Relaxed structures from a DFT study of an O vacancy near the interface of monoclinic HfO2(001) on amorphous SiO2

They can include metastable forms and reference structures, such as a clean host or a free molecule. Learned potentials proposed many of the starting structures, and made any amorphous part.

A reaction's end (FHHf50O177Si39), relaxed in r2SCAN:
268
Lattice="11.4649 0 0 0.1224 11.5557 0 0 0 26.6217" pbc="T T T"
O 0.54 4.084 0.043
O 10.495 1.841 0.095
O 2.876 8.647 0.072
O 7.941 8.855 0.122
O 3.45 11.321 0.085
O 1.174 6.731 0.196
O 6.131 4.171 0.288
O 2.773 2.295 0.502
O 9.653 5.29 0.547
O 0.585 9.309 0.496
O 7.451 0.261 0.614
O 5.462 7.022 0.749
Hf 5.676 11.414 0.686
Hf 3.551 6.787 0.936
Hf 9.996 9.021 0.977
Hf 0.778 2.236 1.218
Hf 7.742 4.502 1.226
Hf 9.121 0.795 1.396
Hf 4.715 3.2 1.379
Hf 2.401 10.098 1.541
Hf 0.135 5.587 1.582
O 3.598 4.907 1.739
Hf 6.823 7.998 1.683
O 1.186 0.315 1.769
O 8.3 2.697 1.792
O 5.852 9.738 1.887
O 10.634 7.361 2.003
O 5.466 1.451 2.352
O 10.127 10.695 2.396
O 0.911 3.776 2.537
O 7.745 6.17 2.458
O 3.286 8.359 2.555
O 10.811 1.751 2.739
O 8.615 8.673 2.73
O 6.288 4.031 2.809
O 1.671 6.28 2.823
O 3.849 10.97 2.774
O 3.542 2.862 3.228
O 10.336 5.126 3.239
O 8.139 0.565 3.279
O 1.242 9.739 3.268
O 5.885 7.589 3.495
Hf 0.21 0.006 3.654
Hf 7.139 2.304 3.675
Hf 2.616 4.628 3.697
Hf 9.496 6.975 3.716
Hf 4.828 9.357 3.745
Hf 3.968 1.06 4.022
Hf 1.765 7.937 4.128
Hf 8.668 10.309 4.098
Hf 10.859 3.358 4.153
Hf 6.317 5.695 4.169
O 1.931 0.793 4.402
O 8.851 3.048 4.492
O 4.318 5.408 4.463
O 6.652 10.034 4.452
O 11.223 7.564 4.572
O 5.861 1.323 5.019
O 1.307 3.643 5.094
O 8.219 5.936 5.114
O 10.549 10.555 5.052
O 3.641 8.256 5.155
O 11.148 1.473 5.348
O 6.595 3.79 5.368
O 2.059 6.085 5.413
O 8.948 8.393 5.388
O 4.368 10.728 5.35
O 3.588 2.038 5.901
O 1.358 8.969 5.928
O 8.279 11.3 5.928
O 10.492 4.386 5.959
O 5.955 6.597 6.056
Hf 1.589 1.73 6.291
Hf 8.474 4.059 6.338
Hf 6.279 10.956 6.292
Hf 3.922 6.369 6.375
Hf 10.847 8.622 6.358
Hf 9.904 0.413 6.718
Hf 5.314 2.755 6.698
Hf 3.097 9.656 6.75
Hf 0.769 5.065 6.781
Hf 7.697 7.355 6.798
O 2.113 11.437 7.04
O 8.963 2.232 7.112
O 4.346 4.533 7.112
O 6.717 9.134 7.114
O 11.313 6.861 7.245
O 6.202 1.047 7.632
O 1.641 3.351 7.699
O 10.881 10.273 7.668
O 8.569 5.654 7.769
O 3.997 7.96 7.77
O 4.775 10.514 7.939
O 0.091 1.28 7.981
O 7.007 3.628 7.969
O 2.436 5.921 8.037
O 9.346 8.195 8.066
O 8.823 0.08 8.53
O 4.283 2.439 8.526
O 1.998 9.303 8.526
O 11.147 4.708 8.618
O 6.669 7.053 8.694
Hf 7.902 1.875 8.889
Hf 1.065 11.102 8.907
Hf 3.317 4.214 8.958
Hf 5.665 8.821 8.969
Hf 10.23 6.516 9.085
Hf 4.715 0.596 9.255
Hf 0.144 2.897 9.368
Hf 7.102 5.21 9.418
Hf 9.367 9.843 9.394
Hf 2.488 7.552 9.461
O 2.691 0.287 9.625
O 9.627 2.45 9.842
O 5.087 4.911 9.819
O 7.376 9.561 9.761
O 0.521 7.081 9.953
O 6.577 0.859 10.215
O 2.011 3.189 10.281
O 11.254 10.121 10.261
O 8.961 5.398 10.405
O 4.422 7.749 10.391
O 7.338 3.31 10.498
O 0.445 0.995 10.638
O 2.825 5.609 10.632
O 5.114 10.248 10.553
O 9.684 7.909 10.783
O 4.3 1.624 11.027
O 2.1 8.803 11.13
O 11.235 3.875 11.247
O 8.96 10.927 11.172
Hf 2.348 1.237 11.473
O 6.717 6.069 11.503
Hf 9.194 3.607 11.578
Hf 4.71 5.93 11.605
Hf 6.096 2.243 11.744
Hf 7.061 10.435 11.686
Hf 0.124 8.217 11.763
Hf 3.822 9.479 11.932
Hf 10.745 11.506 11.923
Hf 1.525 4.595 12.011
O 7.399 8.651 12.342
O 2.877 11.134 12.319
O 4.981 3.895 12.427
Hf 8.413 6.981 12.354
O 1.478 6.842 12.625
O 9.562 1.67 12.733
O 7.085 0.753 12.801
O 2.504 2.893 12.82
O 11.014 9.773 12.812
O 7.567 3.111 13.027
O 4.012 7.674 12.994
O 9.342 4.917 13.08
O 5.357 10.537 13.14
O 10.499 7.029 13.211
O 3.3 5.329 13.269
O 0.425 0.507 13.45
O 4.767 1.689 13.545
Si 3.955 3.195 13.512
Si 8.176 1.713 13.598
Si 2.752 6.823 13.618
O 0.473 4.733 13.662
F 8.581 10.639 13.826
Si 10.58 5.525 13.949
Si 4.938 0.159 14.222
O 1.66 9.622 14.299
O 8.115 6.902 14.372
H 8.792 9.879 14.442
Si 0.624 10.945 14.605
O 3.718 11.397 15.014
O 3.847 3.518 15.052
O 2.428 7.249 15.146
O 8.158 1.659 15.221
O 6.047 0.261 15.386
O 10.37 5.265 15.545
O 9.237 9.003 15.453
Si 1.811 8.672 15.626
Si 8.363 7.608 15.776
O 1.249 0.08 15.94
Si 10.637 9.728 15.99
Si 6.857 1.388 16.2
O 0.31 8.559 16.233
Si 2.854 11.117 16.335
O 5.996 2.757 16.394
O 6.945 7.941 16.444
Si 4.601 3.588 16.462
O 2.778 9.507 16.633
O 4.807 5.161 16.737
O 9.167 6.884 17.003
Si 10.322 5.749 17.088
O 10.24 10.374 17.412
O 3.551 2.987 17.52
O 0.291 6.352 17.51
O 3.361 0.332 17.599
O 4.692 7.684 17.624
O 7.203 0.802 17.665
Si 6.173 8.339 17.791
Si 4.302 6.136 17.927
O 6.319 9.934 17.866
O 2.738 5.984 18.214
O 10.029 4.651 18.287
Si 3.084 1.721 18.39
O 1.513 1.802 18.725
Si 7.052 11.114 18.693
Si 1.272 6.294 18.784
Si 10.096 10.604 18.998
O 5.13 5.64 19.221
O 6.735 7.735 19.203
O 8.502 10.715 19.316
O 10.787 0.379 19.39
O 1.303 7.684 19.589
O 3.998 1.749 19.706
Si 10.746 4.363 19.751
O 0.714 5.128 19.758
O 10.77 9.387 19.834
Si 0.404 1.474 19.86
O 5.99 11.417 19.867
O 11.006 2.811 20.073
Si 6.232 6.457 20.062
O 7.482 5.503 20.363
O 1.843 10.093 20.427
Si 0.728 8.902 20.453
Si 4.843 0.795 20.689
O 9.864 4.88 21.01
O 1.204 0.967 21.195
O 5.851 1.716 21.539
O 5.498 6.834 21.471
O 3.826 11.523 21.534
Si 8.385 5.026 21.613
Si 2.222 11.203 21.565
O 5.25 4.206 21.962
O 0.522 8.478 22.012
O 7.775 3.602 22.167
Si 6.268 3.014 22.381
Si 5.05 5.708 22.548
O 8.331 6.185 22.768
O 1.739 10.57 23.001
O 3.552 5.834 23.078
Si 0.743 9.312 23.384
O 6.067 2.507 23.916
O 5.999 5.823 23.856
O 10.782 9.811 23.939
Si 7.387 6.594 24.039
O 10.126 0.699 24.322
O 1.688 4.73 24.341
O 7.106 8.158 24.285
O 11.26 2.977 24.404
Si 3.21 5.193 24.538
O 8.282 10.403 24.494
O 3.534 1.427 24.578
O 1.324 8.378 24.572
O 10.673 5.479 24.759
Si 9.811 10.761 24.796
Si 4.801 2.441 24.897
O 4.11 3.891 24.914
Si 0.327 4.362 25.057
Si 11.097 1.606 25.196
Si 7.272 9.419 25.306
O 8.112 6.012 25.377
O 1.127 1.049 25.656
O 3.46 6.238 25.688
O 5.94 10.207 25.717
Si 9.674 6.203 25.797
Si 2.759 1.088 25.968
O 10.127 7.716 26.004
Si 1.378 8.212 26.176
O 5.208 1.837 26.367
O 9.978 10.765 26.415

A reaction's end (FHHf50O177Si39), relaxed in r2SCAN:
268
Lattice="11.4649 0 0 0.1224 11.5557 0 0 0 26.6217" pbc="T T T"
O 10.498 1.832 0.11
O 0.521 4.083 0.06
O 2.883 8.644 0.09
O 7.935 8.817 0.099
O 3.453 11.327 0.083
O 1.169 6.738 0.206
O 6.177 4.168 0.309
O 2.787 2.302 0.504
O 9.634 5.32 0.503
O 0.592 9.317 0.505
O 7.462 0.249 0.623
Hf 5.69 11.402 0.674
O 5.449 7.018 0.763
Hf 3.539 6.783 0.968
Hf 9.997 9.021 0.971
Hf 0.787 2.241 1.222
Hf 7.778 4.494 1.254
Hf 9.13 0.789 1.405
Hf 4.74 3.195 1.381
Hf 2.412 10.104 1.547
Hf 0.13 5.592 1.581
Hf 6.822 7.99 1.677
O 1.199 0.321 1.772
O 8.319 2.688 1.815
O 3.624 4.898 1.756
O 5.86 9.735 1.891
O 10.631 7.362 2.001
O 5.481 1.451 2.364
O 10.136 10.694 2.398
O 0.916 3.782 2.544
O 7.752 6.173 2.469
O 3.295 8.363 2.571
O 10.821 1.755 2.737
O 8.615 8.678 2.724
O 6.303 4.025 2.831
O 1.688 6.28 2.812
O 3.86 10.971 2.785
O 3.546 2.854 3.224
O 10.321 5.122 3.223
O 8.147 0.563 3.291
O 1.247 9.741 3.263
O 5.89 7.585 3.501
Hf 0.218 0.01 3.65
Hf 7.149 2.299 3.695
Hf 2.629 4.623 3.695
Hf 9.496 6.981 3.715
Hf 4.844 9.359 3.754
Hf 3.984 1.061 4.031
Hf 1.78 7.944 4.128
Hf 8.671 10.307 4.1
Hf 10.863 3.362 4.153
Hf 6.324 5.694 4.18
O 1.945 0.785 4.414
O 8.859 3.051 4.508
O 4.327 5.395 4.483
O 6.661 10.031 4.469
O 11.234 7.564 4.566
O 5.873 1.32 5.043
O 10.552 10.561 5.044
O 1.315 3.647 5.096
O 8.227 5.937 5.121
O 3.655 8.255 5.163
O 11.153 1.478 5.321
O 6.604 3.786 5.396
O 2.07 6.093 5.415
O 8.956 8.396 5.38
O 4.386 10.731 5.363
O 3.603 2.066 5.9
O 1.371 9.002 5.91
O 8.285 11.302 5.935
O 10.506 4.395 5.963
O 5.964 6.6 6.062
Hf 1.597 1.753 6.276
Hf 10.859 8.638 6.342
Hf 6.291 10.956 6.316
Hf 8.483 4.07 6.354
Hf 3.935 6.369 6.382
Hf 9.91 0.432 6.704
Hf 5.326 2.744 6.726
Hf 0.779 5.088 6.784
Hf 7.704 7.359 6.805
Hf 3.118 9.661 6.751
O 8.97 2.245 7.129
O 4.381 4.536 7.146
O 6.722 9.13 7.128
O 2.18 11.474 7.065
O 11.33 6.883 7.24
O 10.895 10.296 7.64
O 6.221 1.049 7.672
O 1.658 3.377 7.704
O 8.586 5.665 7.779
O 4.017 7.973 7.77
O 0.11 1.314 7.9
O 7.023 3.634 8.002
O 2.465 5.94 8.04
O 9.359 8.214 8.044
O 4.794 10.518 7.968
O 8.842 0.095 8.532
O 2.002 9.299 8.496
O 4.269 2.41 8.555
O 11.168 4.746 8.625
O 6.676 7.042 8.7
Hf 7.914 1.882 8.91
Hf 1.087 11.119 8.859
Hf 3.347 4.225 8.964
Hf 5.655 8.804 8.992
Hf 10.249 6.549 9.085
Hf 4.726 0.582 9.319
Hf 0.153 2.916 9.336
Hf 7.119 5.213 9.446
Hf 9.384 9.846 9.377
Hf 2.518 7.578 9.465
O 2.729 0.174 9.747
O 9.646 2.476 9.849
O 7.384 9.546 9.762
O 5.113 4.875 9.869
O 0.552 7.14 9.935
O 11.269 10.131 10.2
O 6.608 0.826 10.27
O 2.043 3.16 10.282
O 0.441 1.013 10.42
O 8.986 5.399 10.41
O 4.436 7.681 10.379
O 7.35 3.29 10.541
O 2.833 5.59 10.623
O 5.09 10.202 10.597
O 9.707 7.947 10.74
O 4.347 1.591 11.111
O 2.146 8.944 11.099
O 9 10.959 11.163
O 11.296 3.865 11.256
Hf 2.295 1.34 11.418
O 6.731 6.129 11.519
Hf 9.253 3.649 11.593
Hf 4.721 5.939 11.623
Hf 7.085 10.463 11.63
Hf 0.131 8.306 11.712
Hf 10.67 0.041 11.824
Hf 6.172 2.2 11.824
Hf 1.593 4.616 12.044
Hf 3.769 9.572 12.064
Hf 8.411 7.026 12.413
O 7.6 8.787 12.441
O 5.047 3.823 12.528
O 1.495 6.94 12.548
O 11.185 9.94 12.729
O 2.981 11.342 12.662
O 9.691 1.694 12.808
O 2.594 2.935 12.83
O 7.275 0.706 12.903
O 0.811 0.884 12.882
O 7.66 3.112 13.04
O 4.042 7.755 12.989
O 9.424 4.963 13.088
O 5.516 10.559 13.072
O 3.32 5.445 13.246
O 10.483 7.136 13.188
Si 4.037 3.052 13.577
Si 2.743 6.928 13.587
O 4.801 1.553 13.697
Si 8.309 1.759 13.671
O 0.532 4.853 13.66
Si 10.639 5.645 13.937
O 2.096 9.636 13.949
Si 1.638 11.35 13.927
Si 5.172 0.01 14.318
O 7.979 6.813 14.368
H 0.438 11.098 14.735
F 9.758 10.793 14.971
O 3.911 3.563 15.059
O 2.306 7.384 15.087
O 2.296 0.585 15.177
O 8.291 1.845 15.299
Si 1.654 8.87 15.334
O 4.377 10.647 15.289
O 6.323 0.347 15.374
O 10.485 5.479 15.536
O 11.524 8.781 15.527
Si 8.058 7.337 15.876
O 8.961 8.672 15.978
Si 10.218 9.636 15.962
Si 3.14 11.115 16.207
Si 6.981 1.512 16.251
O 6.039 2.835 16.445
O 6.595 7.703 16.425
Si 4.617 3.646 16.495
O 2.282 9.764 16.541
O 4.719 5.231 16.787
O 8.667 6.339 17.029
Si 10.149 5.706 17.096
O 10.465 10.326 17.392
O 3.469 0.318 17.545
O 3.57 2.985 17.525
O 7.242 0.85 17.706
O 11.323 6.681 17.688
O 4.419 7.809 17.654
Si 5.968 8.339 17.756
O 6.338 9.912 17.765
O 2.451 6.05 17.944
Si 4.049 6.231 17.885
O 10.126 4.436 18.138
Si 3.126 1.685 18.353
Si 7.078 11.076 18.627
O 1.548 1.705 18.679
Si 1.081 6.402 18.725
Si 10.156 10.575 18.956
O 6.514 7.74 19.178
O 8.545 10.638 19.185
O 4.765 5.764 19.265
O 10.794 0.374 19.389
O 1.348 7.702 19.623
O 4.028 1.69 19.677
Si 10.735 4.303 19.663
O 0.637 5.175 19.681
Si 0.449 1.439 19.846
O 6.032 11.351 19.832
O 10.794 9.387 19.859
Si 6.011 6.458 20.026
O 11.097 2.8 20.093
O 7.256 5.454 20.242
O 1.875 10.093 20.439
Si 0.753 8.915 20.477
Si 4.885 0.741 20.652
O 9.714 4.858 20.792
O 1.255 0.958 21.187
Si 8.258 5.032 21.446
O 5.877 1.687 21.493
O 5.414 6.822 21.496
O 3.876 11.49 21.529
Si 2.269 11.196 21.572
O 5.179 4.17 21.973
O 0.547 8.49 22.033
O 7.719 3.616 22.085
Si 6.237 2.994 22.345
Si 5.012 5.677 22.566
O 8.258 6.216 22.584
O 1.778 10.578 23.013
O 3.532 5.814 23.133
Si 0.774 9.327 23.399
O 6.015 5.797 23.831
O 6.069 2.472 23.881
Si 7.397 6.601 23.925
O 10.813 9.828 23.95
O 7.096 8.157 24.227
O 10.116 0.7 24.332
O 11.203 2.991 24.423
O 1.734 4.607 24.383
O 8.296 10.379 24.487
O 3.545 1.434 24.584
Si 3.227 5.153 24.587
O 1.348 8.387 24.585
O 10.759 5.528 24.749
Si 9.817 10.756 24.799
Si 4.831 2.425 24.898
O 4.177 3.889 24.965
Si 0.336 4.35 25.069
Si 11.084 1.61 25.205
O 8.186 6.025 25.22
Si 7.274 9.391 25.28
O 1.129 1.075 25.653
O 3.437 6.211 25.73
Si 9.701 6.23 25.746
O 5.952 10.193 25.71
Si 2.762 1.097 25.968
O 10.149 7.741 25.989
Si 1.383 8.218 26.187
O 5.242 1.825 26.368
O 9.975 10.762 26.419

A reaction's end (FHHf50O177Si39), relaxed in r2SCAN:
268
Lattice="11.4649 0 0 0.1224 11.5557 0 0 0 26.6217" pbc="T T T"
O 10.494 1.849 0.109
O 0.534 4.091 0.059
O 2.9 8.648 0.139
O 7.942 8.842 0.117
O 3.455 11.329 0.095
O 1.175 6.743 0.222
O 6.159 4.165 0.288
O 2.791 2.305 0.509
O 9.652 5.318 0.531
O 0.601 9.325 0.543
O 7.469 0.255 0.628
Hf 5.694 11.415 0.667
O 5.455 7.005 0.804
Hf 3.541 6.78 1
Hf 10.002 9.031 0.988
Hf 0.787 2.247 1.223
Hf 7.76 4.509 1.234
Hf 9.134 0.803 1.411
Hf 4.734 3.195 1.366
Hf 0.136 5.596 1.589
Hf 2.42 10.117 1.575
Hf 6.825 8.01 1.688
O 1.203 0.332 1.788
O 8.31 2.702 1.799
O 3.614 4.886 1.758
O 5.845 9.746 1.887
O 10.638 7.371 2.011
O 5.482 1.46 2.347
O 10.139 10.706 2.414
O 0.92 3.788 2.545
O 7.757 6.183 2.462
O 3.302 8.373 2.604
O 10.82 1.765 2.738
O 8.619 8.691 2.735
O 6.298 4.043 2.809
O 1.703 6.293 2.811
O 3.86 10.983 2.804
O 3.556 2.861 3.238
O 10.344 5.14 3.242
O 8.157 0.582 3.302
O 1.251 9.755 3.288
O 5.915 7.612 3.523
Hf 0.215 0.02 3.663
Hf 7.144 2.316 3.678
Hf 2.632 4.628 3.697
Hf 9.502 6.991 3.719
Hf 4.845 9.37 3.768
Hf 3.979 1.069 4.038
Hf 1.783 7.95 4.143
Hf 8.673 10.322 4.113
Hf 10.867 3.369 4.152
Hf 6.328 5.705 4.167
O 1.941 0.797 4.422
O 8.856 3.078 4.48
O 4.328 5.428 4.462
O 6.662 10.065 4.459
O 11.235 7.577 4.576
O 5.873 1.332 5.033
O 1.319 3.653 5.097
O 8.227 5.948 5.111
O 10.56 10.568 5.072
O 3.659 8.266 5.183
O 11.146 1.485 5.33
O 6.595 3.795 5.365
O 2.071 6.102 5.405
O 8.959 8.408 5.39
O 4.38 10.738 5.375
O 3.599 2.047 5.918
O 1.372 9.002 5.931
O 10.504 4.394 5.963
O 8.289 11.288 5.962
O 5.969 6.591 6.068
Hf 1.591 1.75 6.286
Hf 8.479 4.074 6.327
Hf 6.285 10.975 6.314
Hf 3.937 6.379 6.372
Hf 10.86 8.651 6.355
Hf 9.911 0.437 6.727
Hf 5.327 2.754 6.71
Hf 0.779 5.097 6.77
Hf 7.705 7.372 6.794
Hf 3.111 9.673 6.77
O 8.937 2.23 7.08
O 4.343 4.525 7.102
O 6.707 9.14 7.106
O 2.15 11.467 7.075
O 11.34 6.9 7.243
O 6.213 1.058 7.658
O 1.651 3.382 7.699
O 10.893 10.288 7.696
O 8.59 5.674 7.75
O 4.016 7.972 7.785
O 0.103 1.315 7.915
O 7.016 3.651 7.955
O 2.455 5.947 8.019
O 4.785 10.53 7.975
O 9.359 8.218 8.072
O 1.999 9.308 8.53
O 8.88 0.124 8.585
O 4.289 2.433 8.565
O 11.182 4.775 8.6
O 6.692 7.077 8.687
Hf 7.898 1.904 8.886
Hf 3.329 4.222 8.939
Hf 1.065 11.127 8.894
Hf 5.68 8.834 8.974
Hf 10.254 6.554 9.08
Hf 4.705 0.601 9.324
Hf 0.131 2.937 9.327
Hf 7.137 5.232 9.389
Hf 2.539 7.563 9.445
Hf 9.406 9.853 9.418
O 2.689 0.23 9.716
O 7.4 9.59 9.736
O 9.609 2.585 9.751
O 5.112 4.94 9.761
O 0.554 7.131 9.984
O 6.61 0.853 10.243
O 2.032 3.145 10.28
O 11.301 10.126 10.325
O 8.976 5.482 10.364
O 4.449 7.747 10.398
O 0.373 1.05 10.468
O 7.322 3.344 10.505
O 2.841 5.588 10.589
O 5.113 10.213 10.596
O 9.743 7.994 10.804
O 4.321 1.532 11.13
O 2.177 8.829 11.119
O 11.261 3.933 11.189
O 9.022 10.862 11.232
Hf 2.272 1.315 11.455
O 6.752 6.123 11.479
Hf 9.188 3.672 11.571
Hf 4.766 5.885 11.564
Hf 7.047 10.469 11.64
Hf 0.202 8.257 11.726
Hf 6.189 2.202 11.818
Hf 10.63 0.108 11.901
Hf 1.542 4.594 11.982
Hf 3.879 9.368 12.026
O 5.091 3.897 12.39
Hf 8.415 7.039 12.373
O 7.455 8.749 12.398
O 9.731 1.888 12.517
O 2.829 11.088 12.479
O 1.546 6.828 12.562
O 7.207 0.659 12.821
O 2.588 2.925 12.803
O 0.167 10.048 12.903
O 0.821 0.805 12.95
O 7.71 2.975 13.015
O 9.368 5.04 13.03
O 4.135 7.536 12.96
O 5.365 10.575 13.135
O 3.333 5.253 13.197
O 10.543 7.153 13.197
Si 4.032 3.267 13.492
Si 8.439 1.533 13.597
O 4.866 1.739 13.597
O 0.475 4.788 13.616
Si 2.815 6.748 13.574
Si 1.516 10.868 13.555
F 9.344 0.055 13.797
Si 10.613 5.626 13.917
O 2.276 9.287 13.913
Si 5.075 0.202 14.246
O 8.021 6.871 14.338
O 3.993 3.651 15.018
O 2.49 7.08 15.121
O 3.918 11.439 15.133
O 8.252 1.788 15.234
O 1.439 11.31 15.157
O 6.238 0.276 15.343
Si 1.903 8.582 15.369
H 10.53 10.789 15.438
O 10.433 5.398 15.509
O 0.324 8.576 15.637
Si 8.17 7.459 15.82
O 9.149 8.751 15.76
Si 10.521 9.513 16.105
Si 2.727 11.041 16.114
Si 6.974 1.44 16.189
O 6.723 7.854 16.396
O 6.019 2.747 16.45
Si 4.623 3.578 16.487
O 2.685 9.454 16.484
O 4.761 5.124 16.923
O 8.752 6.484 17.009
Si 10.148 5.682 17.077
O 3.473 2.873 17.366
O 2.734 0.297 17.47
O 11.393 6.567 17.636
O 4.51 7.715 17.618
O 7.262 0.788 17.651
Si 6.015 8.337 17.75
O 10.637 9.786 17.693
O 6.265 9.931 17.807
O 2.492 6.037 18.05
Si 4.092 6.179 17.959
O 10.029 4.446 18.158
Si 2.907 1.684 18.273
Si 7.092 11.066 18.629
O 1.43 2.018 18.803
Si 1.07 6.327 18.759
Si 10.178 10.457 19.079
O 6.559 7.751 19.178
O 8.559 10.594 19.16
O 10.815 0.324 19.26
O 3.984 1.498 19.439
O 4.777 5.796 19.374
Si 10.654 4.272 19.678
O 0.607 5.067 19.669
O 1.19 7.648 19.66
Si 0.334 1.459 19.858
O 6.098 11.371 19.877
O 10.865 2.742 20.146
Si 6.04 6.513 20.081
O 10.731 9.457 20.231
O 7.271 5.5 20.29
O 1.88 10.01 20.473
Si 4.839 0.738 20.565
Si 0.731 8.858 20.594
O 9.707 4.901 20.834
O 1.165 0.901 21.155
O 5.722 1.815 21.366
Si 8.252 5.038 21.49
O 3.831 11.526 21.48
O 5.464 6.912 21.554
Si 2.233 11.179 21.553
O 5.162 4.266 21.981
O 7.68 3.61 22.07
O 0.652 8.39 22.143
Si 6.17 3.036 22.295
Si 5.014 5.759 22.601
O 8.262 6.187 22.661
O 1.774 10.593 23.02
O 3.53 5.898 23.159
Si 0.811 9.323 23.448
O 6.006 2.447 23.808
O 5.997 5.829 23.886
Si 7.394 6.6 23.984
O 10.835 9.817 23.972
O 10.136 0.699 24.333
O 7.121 8.164 24.255
O 11.231 2.993 24.421
O 1.719 4.667 24.373
O 8.316 10.389 24.496
O 3.511 1.43 24.578
Si 3.221 5.184 24.59
O 1.396 8.418 24.644
O 10.729 5.52 24.761
Si 9.84 10.756 24.808
Si 4.799 2.423 24.864
O 4.151 3.892 24.922
Si 0.336 4.364 25.07
Si 11.091 1.617 25.21
O 8.163 6.026 25.297
Si 7.291 9.409 25.292
O 1.124 1.073 25.681
O 5.962 10.208 25.704
O 3.45 6.202 25.766
Si 9.699 6.231 25.778
Si 2.76 1.095 25.978
O 10.147 7.743 26.01
Si 1.402 8.229 26.235
O 5.232 1.829 26.333
O 9.992 10.771 26.43
